Relaxed crystal structures

Hf2ZrC3 (Immm), relaxed in r2SCAN:
{"group": "Immm", "cell": {"a": 3.298, "b": 4.665, "c": 9.894}, "sites": [["Zr", "2a", 0, 0, 0], ["Hf", "4i", 0, 0, 0.3334], ["C", "2d", 0.5, 0, 0.5], ["C", "4j", 0.5, 0, 0.1686]]}

ScZr3C4 (I4/mmm), relaxed in r2SCAN:
{"group": "I4/mmm", "cell": {"a": 4.698, "c": 9.409}, "sites": [["Sc", "2a", 0, 0, 0], ["Zr", "2b", 0, 0, 0.5], ["Zr", "4d", 0, 0.5, 0.25], ["C", "4c", 0, 0.5, 0], ["C", "4e", 0, 0, 0.2529]]}

Zr3Ta6C8 (P-31m), relaxed in r2SCAN:
{"group": "P-31m", "cell": {"a": 5.545, "c": 7.883}, "sites": [["Zr", "1b", 0, 0, 0.5], ["Zr", "2d", "1/3", "2/3", 0.5], ["Ta", "6k", 0.6449, 0, 0.165], ["C", "2c", "1/3", "2/3", 0], ["C", "6k", 0.3319, 0, 0.3185]]}

Zr4TaC5 (I4/m), relaxed in r2SCAN:
{"group": "I4/m", "cell": {"a": 7.359, "c": 4.656}, "sites": [["Ta", "2a", 0, 0, 0], ["Zr", "8h", 0.2004, 0.4006, 0], ["C", "2b", 0, 0, 0.5], ["C", "8h", 0.2921, 0.0975, 0]]}

UZrC2 (R-3m), relaxed in r2SCAN:
{"group": "R-3m", "cell": {"a": 3.4, "c": 17.257}, "sites": [["Zr", "3a", 0, 0, 0], ["U", "3b", 0, 0, 0.5], ["C", "6c", 0, 0, 0.2531]]}

UZr3C4 (I4/mmm), relaxed in r2SCAN:
{"group": "I4/mmm", "cell": {"a": 4.782, "c": 9.56}, "sites": [["U", "2a", 0, 0, 0], ["Zr", "2b", 0, 0, 0.5], ["Zr", "4d", 0, 0.5, 0.25], ["C", "4c", 0, 0.5, 0], ["C", "4e", 0, 0, 0.2416]]}

UZrC2 (P4/mmm), relaxed in r2SCAN:
{"group": "P4/mmm", "cell": {"a": 3.437, "c": 4.835}, "sites": [["U", "1a", 0, 0, 0], ["Zr", "1d", 0.5, 0.5, 0.5], ["C", "1c", 0.5, 0.5, 0], ["C", "1b", 0, 0, 0.5]]}

UZr2C3 (Immm), relaxed in r2SCAN:
{"group": "Immm", "cell": {"a": 3.395, "b": 4.785, "c": 10.219}, "sites": [["U", "2a", 0, 0, 0], ["Zr", "4i", 0, 0, 0.332], ["C", "2d", 0.5, 0, 0.5], ["C", "4j", 0.5, 0, 0.1631]]}

UZr3C4 (P2/c), relaxed in r2SCAN:
{"group": "P2/c", "cell": {"a": 5.856, "b": 6.768, "c": 5.843, "beta": 109.41}, "sites": [["U", "2e", 0, 0.1265, 0.25], ["Zr", "2e", 0, 0.6191, 0.25], ["Zr", "2f", 0.5, 0.3802, 0.25], ["Zr", "2f", 0.5, 0.8689, 0.25], ["C", "4g", 0.2456, 0.1228, 0.0015], ["C", "4g", 0.2496, 0.371, 0.4955]]}

UZr3C4 (Cmmm), relaxed in r2SCAN:
{"group": "Cmmm", "cell": {"a": 9.542, "b": 6.794, "c": 3.373}, "sites": [["U", "2a", 0, 0, 0], ["Zr", "2b", 0.5, 0, 0], ["Zr", "4f", 0.25, 0.25, 0.5], ["C", "4g", 0.2454, 0, 0], ["C", "4j", 0, 0.2507, 0.5]]}

UZr3C4 (I4132), relaxed in r2SCAN:
{"group": "I4_132", "cell": {"a": 9.559}, "sites": [["U", "8a", 0.125, 0.125, 0.125], ["Zr", "24h", 0.125, 0.3799, 0.8701], ["C", "8b", 0.875, 0.875, 0.875], ["C", "24g", 0.125, 0.1232, 0.3732]]}
